Relaxed crystal structures

Zn8Se7S (F-43m), relaxed in HSE06:
{"group": "F-43m", "cell": {"a": 11.332}, "sites": [["Zn", "16e", 0.1253, 0.1253, 0.1253], ["Zn", "16e", 0.6216, 0.6216, 0.6216], ["Se", "4a", 0, 0, 0], ["Se", "24g", 0.5005, 0.25, 0.25], ["S", "4b", 0.5, 0.5, 0.5]]}

Zn3Se2Cl2 (P-4m2), relaxed in HSE06:
{"group": "P-4m2", "cell": {"a": 3.945, "c": 11.733}, "sites": [["Zn", "1a", 0, 0, 0], ["Se", "2g", 0, 0.5, 0.124], ["Zn", "2f", 0.5, 0.5, 0.2465], ["Cl", "2g", 0.5, 0, 0.3537]]}

Zn3Se2Cl2 (P-4m2), relaxed in HSE06:
{"group": "P-4m2", "cell": {"a": 7.948, "c": 11.238}, "sites": [["Cl", "4h", 0.2376, 0.2376, 0], ["Zn", "4j", 0.2447, 0, 0.1174], ["Se", "2e", 0, 0, 0.2493], ["Se", "2g", 0, 0.5, 0.76], ["Cl", "2g", 0, 0.5, 0.2623], ["Cl", "2f", 0.5, 0.5, 0.2573], ["Zn", "4j", 0.2554, 0, 0.6249], ["Zn", "4k", 0.2545, 0.5, 0.6308], ["Se", "4i", 0.2525, 0.2525, 0.5]]}

Zn2BeSe2Br2 (P-4m2), relaxed in HSE06:
{"group": "P-4m2", "cell": {"a": 3.857, "c": 15.905}, "sites": [["Be", "1a", 0, 0, 0], ["Se", "2g", 0, 0.5, 0.0759], ["Zn", "2f", 0.5, 0.5, 0.1697], ["Br", "2g", 0.5, 0, 0.2637]]}

Zn2BeSe2Br2 (P-421m), relaxed in HSE06:
{"group": "P-42_1m", "cell": {"a": 5.48, "c": 15.305}, "sites": [["Zn", "2a", 0, 0, 0], ["Be", "2c", 0, 0.5, 0.1836], ["Zn", "2c", 0, 0.5, 0.8174], ["Se", "4e", 0.2336, 0.7336, 0.0971], ["Br", "4e", 0.272, 0.772, 0.73]]}

Zn2BeSe2Br2 (P-4m2), relaxed in HSE06:
{"group": "P-4m2", "cell": {"a": 7.862, "c": 10.916}, "sites": [["Br", "4h", 0.2316, 0.2316, 0], ["Be", "4j", 0.2372, 0, 0.1126], ["Se", "2e", 0, 0, 0.2321], ["Se", "2g", 0, 0.5, 0.7819], ["Br", "2g", 0, 0.5, 0.2397], ["Br", "2f", 0.5, 0.5, 0.2355], ["Zn", "4j", 0.2487, 0, 0.6309], ["Zn", "4k", 0.2448, 0.5, 0.6365], ["Se", "4i", 0.251, 0.251, 0.5]]}

Zn5Se3Cl4 (C2/m), relaxed in HSE06:
{"group": "C2/m", "cell": {"a": 40.896, "b": 3.925, "c": 7.94, "beta": 95.58}, "sites": [["Zn", "4i", 0.0384, 0, 0.0194], ["Cl", "4i", 0, 0, 0.215], ["Se", "4i", 0.5739, 0, 0.0373], ["Cl", "4i", 0.578, 0, 0.5393], ["Zn", "4i", 0.6091, 0, 0.3095], ["Zn", "4i", 0.6091, 0, 0.8003], ["Se", "4i", 0.1449, 0, 0.3245], ["Se", "4i", 0.1449, 0, 0.8212], ["Zn", "4i", 0.1794, 0, 0.0901], ["Zn", "4i", 0.1804, 0, 0.5906], ["Cl", "4i", 0.7106, 0, 0.1057], ["Cl", "4i", 0.7114, 0, 0.6062]]}

Zn5BeSe4Br4 (P-42m), relaxed in HSE06:
{"group": "P-42m", "cell": {"a": 5.557, "c": 12.286}, "sites": [["Be", "1a", 0, 0, 0], ["Zn", "1d", 0.5, 0.5, 0], ["Se", "4n", 0.2339, 0.2339, 0.1065], ["Zn", "4m", 0, 0.5, 0.2248], ["Br", "4n", 0.2567, 0.2567, 0.656]]}

Zn5BeSe4Br4 (P-42m), relaxed in HSEsol:
{"group": "P-42m", "cell": {"a": 5.486, "c": 11.6}, "sites": [["Be", "1a", 0, 0, 0], ["Zn", "1d", 0.5, 0.5, 0], ["Se", "4n", 0.2346, 0.2346, 0.1123], ["Zn", "4m", 0, 0.5, 0.2364], ["Br", "4n", 0.2567, 0.2567, 0.6384]]}

Cs2Zn3Se4 (Ibam), relaxed in HSE06:
{"group": "Ibam", "cell": {"a": 6.091, "b": 11.946, "c": 14.589}, "sites": [["Cs", "8j", 0.2328, 0.1215, 0], ["Zn", "4b", 0.5, 0, 0.25], ["Zn", "8g", 0, 0.2283, 0.25], ["Se", "16k", 0.2213, 0.367, 0.1549]]}

Zn5BeSe4Br4 (P222), relaxed in HSE06:
{"group": "P222", "cell": {"a": 5.635, "b": 5.699, "c": 24.179}, "sites": [["Zn", "1a", 0, 0, 0], ["Zn", "1e", 0.5, 0.5, 0], ["Se", "4u", 0.25, 0.25, 0.0593], ["Zn", "2s", 0, 0.5, 0.1187], ["Zn", "2r", 0.5, 0, 0.1187], ["Se", "4u", 0.2499, 0.7501, 0.1779], ["Zn", "2q", 0, 0, 0.2366], ["Zn", "2t", 0.5, 0.5, 0.2365], ["Br", "4u", 0.2501, 0.2502, 0.2958], ["Br", "4u", 0.25, 0.7948, 0.4504], ["Be", "1d", 0, 0, 0.5], ["Be", "1f", 0.5, 0, 0.5]]}

Zn5BeSe4Br4 (Cmm2), relaxed in HSE06:
{"group": "Cmm2", "cell": {"a": 7.847, "b": 7.878, "c": 12.335}, "sites": [["Zn", "4c", 0.25, 0.25, 0], ["Se", "4d", 0.2355, 0, 0.1184], ["Be", "2a", 0, 0, 0.2236], ["Zn", "2b", 0, 0.5, 0.2241], ["Br", "4e", 0, 0.2269, 0.3295], ["Se", "4e", 0, 0.2521, 0.881], ["Zn", "2a", 0, 0, 0.7652], ["Zn", "2b", 0, 0.5, 0.7622], ["Br", "4d", 0.2488, 0, 0.6446]]}
